Relaxed structures from a DFT study of these cases:
- Ru in place of one Al atom in the top plane of the Al-terminated γ-TiAl(110) surface; indices of the four-atom cell
- Ru in place of one Al atom 2.7 Å below the Al-terminated γ-TiAl(110) surface; indices of the four-atom cell
- Ru in place of one Al atom 5.5 Å below the Al-terminated γ-TiAl(110) surface; indices of the four-atom cell

They can include metastable forms, forms that only their symmetry keeps from distorting, and reference structures, such as a clean host or a free molecule. Many lattices were held, and may come from another functional. Learned potentials proposed many of the starting structures, and made any amorphous part.

A slab (29 Al, 1 Ru and 24 Ti atoms), relaxed in rev-vdW-DF2 with the first 18 atoms held:
54
Lattice="8.5959 0 0 -2.7507 7.9604 0 0 0 24.7" pbc="T T F"
Al 4.298 0 5.5
Al -0.459 1.327 5.5
Al 3.381 2.654 5.5
Al -1.375 3.98 5.5
Al 2.464 5.307 5.5
Al -2.292 6.634 5.5
Ti 1.92 0.663 6.904
Ti 5.759 1.99 6.904
Ti 1.003 3.317 6.904
Ti 4.842 4.644 6.904
Ti 0.086 5.97 6.904
Ti 3.925 7.297 6.904
Al 4.298 0 8.307
Al -0.459 1.327 8.307
Al 3.381 2.654 8.307
Al -1.375 3.98 8.307
Al 2.464 5.307 8.307
Al -2.292 6.634 8.307
Ti 1.916 0.663 9.731
Ti 5.763 1.99 9.731
Ti 1 3.314 9.728
Ti 4.851 4.646 9.732
Ti 0.078 5.968 9.732
Ti 3.928 7.299 9.728
Al 4.297 -0.001 11.118
Al -0.458 1.326 11.116
Al 3.382 2.654 11.118
Al -1.371 3.984 11.123
Al 2.464 5.307 11.115
Al 6.3 6.629 11.123
Ti 1.891 0.653 12.499
Ti 5.788 2 12.499
Ti 1.002 3.314 12.51
Ti 4.844 4.641 12.522
Ti 0.084 5.971 12.522
Ti 3.927 7.299 12.51
Al 4.294 0.017 13.889
Al -0.458 1.326 13.948
Al 3.385 2.635 13.889
Al 2.465 5.306 13.9
Al 7.212 3.984 13.957
Al -2.283 6.628 13.957
Ti 1.964 0.675 15.335
Ti 5.715 1.975 15.335
Ti 1.04 3.364 15.377
Ti 4.745 4.662 15.393
Ti 0.182 5.95 15.391
Ti 3.89 7.249 15.376
Ru 2.466 5.306 16.411
Al -0.458 1.326 16.652
Al 3.356 2.688 16.683
Al 7.215 3.98 16.667
Al -2.286 6.632 16.666
Al 1.573 7.923 16.681

A slab (29 Al, 1 Ru and 24 Ti atoms), relaxed in rev-vdW-DF2 with the first 18 atoms held:
54
Lattice="8.5959 0 0 -2.7507 7.9604 0 0 0 24.7" pbc="T T F"
Al 4.298 0 5.5
Al -0.459 1.327 5.5
Al 3.381 2.654 5.5
Al -1.375 3.98 5.5
Al 2.464 5.307 5.5
Al -2.292 6.634 5.5
Ti 1.92 0.663 6.904
Ti 5.759 1.99 6.904
Ti 1.003 3.317 6.904
Ti 4.842 4.644 6.904
Ti 0.086 5.97 6.904
Ti 3.925 7.297 6.904
Al 4.298 0 8.307
Al -0.459 1.327 8.307
Al 3.381 2.654 8.307
Al -1.375 3.98 8.307
Al 2.464 5.307 8.307
Al -2.292 6.634 8.307
Ti 1.925 0.663 9.734
Ti 5.753 1.987 9.734
Ti 1.011 3.316 9.735
Ti 4.839 4.639 9.734
Ti 0.077 5.964 9.725
Ti 3.936 7.299 9.725
Al 8.135 1.325 11.132
Al 3.384 2.647 11.144
Al -1.368 3.971 11.133
Al 2.464 5.311 11.093
Al -2.29 6.628 11.131
Al 1.553 7.945 11.095
Ti 1.957 0.684 12.517
Ti 5.71 1.979 12.517
Ti 1.06 3.31 12.518
Ti 4.808 4.604 12.516
Ti 0.127 5.974 12.503
Ti 3.897 7.276 12.504
Al 4.283 0.04 13.922
Al 8.136 1.317 13.916
Ru 3.393 2.646 13.882
Al -1.364 3.968 13.914
Al 2.489 5.247 13.923
Al -2.287 6.623 13.916
Ti 1.952 0.683 15.321
Ti 5.713 1.985 15.322
Ti 1.054 3.299 15.322
Ti 4.826 4.609 15.323
Ti 0.115 5.969 15.342
Ti 3.902 7.277 15.346
Al 8.133 1.321 16.628
Al 3.385 2.646 16.648
Al -1.361 3.965 16.629
Al -2.287 6.626 16.628
Al 2.474 5.287 16.688
Al 1.545 7.957 16.691

A slab (29 Al, 1 Ru and 24 Ti atoms), relaxed in rev-vdW-DF2 with the first 18 atoms held:
54
Lattice="8.5959 0 0 -2.7507 7.9604 0 0 0 24.7" pbc="T T F"
Al 4.298 0 5.5
Al -0.459 1.327 5.5
Al 3.381 2.654 5.5
Al -1.375 3.98 5.5
Al 2.464 5.307 5.5
Al -2.292 6.634 5.5
Ti 1.92 0.663 6.904
Ti 5.759 1.99 6.904
Ti 1.003 3.317 6.904
Ti 4.842 4.644 6.904
Ti 0.086 5.97 6.904
Ti 3.925 7.297 6.904
Al 4.298 0 8.307
Al -0.459 1.327 8.307
Al 3.381 2.654 8.307
Al -1.375 3.98 8.307
Al 2.464 5.307 8.307
Al -2.292 6.634 8.307
Ti 1.951 0.693 9.737
Ti 5.709 1.991 9.737
Ti 1.055 3.316 9.739
Ti 4.814 4.617 9.737
Ti 0.117 5.981 9.726
Ti 3.892 7.287 9.727
Al 4.281 0.042 11.109
Al 8.127 1.33 11.103
Ru 3.38 2.655 11.1
Al -1.367 3.978 11.102
Al 2.48 5.269 11.109
Al -2.293 6.637 11.105
Ti 1.953 0.694 12.468
Ti 5.707 1.99 12.466
Ti 1.054 3.322 12.465
Ti 4.811 4.623 12.47
Ti 0.118 5.984 12.491
Ti 3.889 7.288 12.491
Al -0.461 1.334 13.885
Al 3.38 2.658 13.861
Al -1.375 3.98 13.886
Al 2.458 5.323 13.931
Al -2.294 6.638 13.89
Al 1.55 7.952 13.931
Ti 1.926 0.668 15.318
Ti 5.75 1.989 15.315
Ti 1.009 3.328 15.316
Ti 4.833 4.649 15.317
Ti 0.067 5.968 15.334
Ti 3.941 7.309 15.332
Al -0.46 1.339 16.625
Al 3.378 2.659 16.619
Al 7.216 3.98 16.626
Al 2.46 5.318 16.648
Al -2.294 6.639 16.635
Al 1.547 7.96 16.648
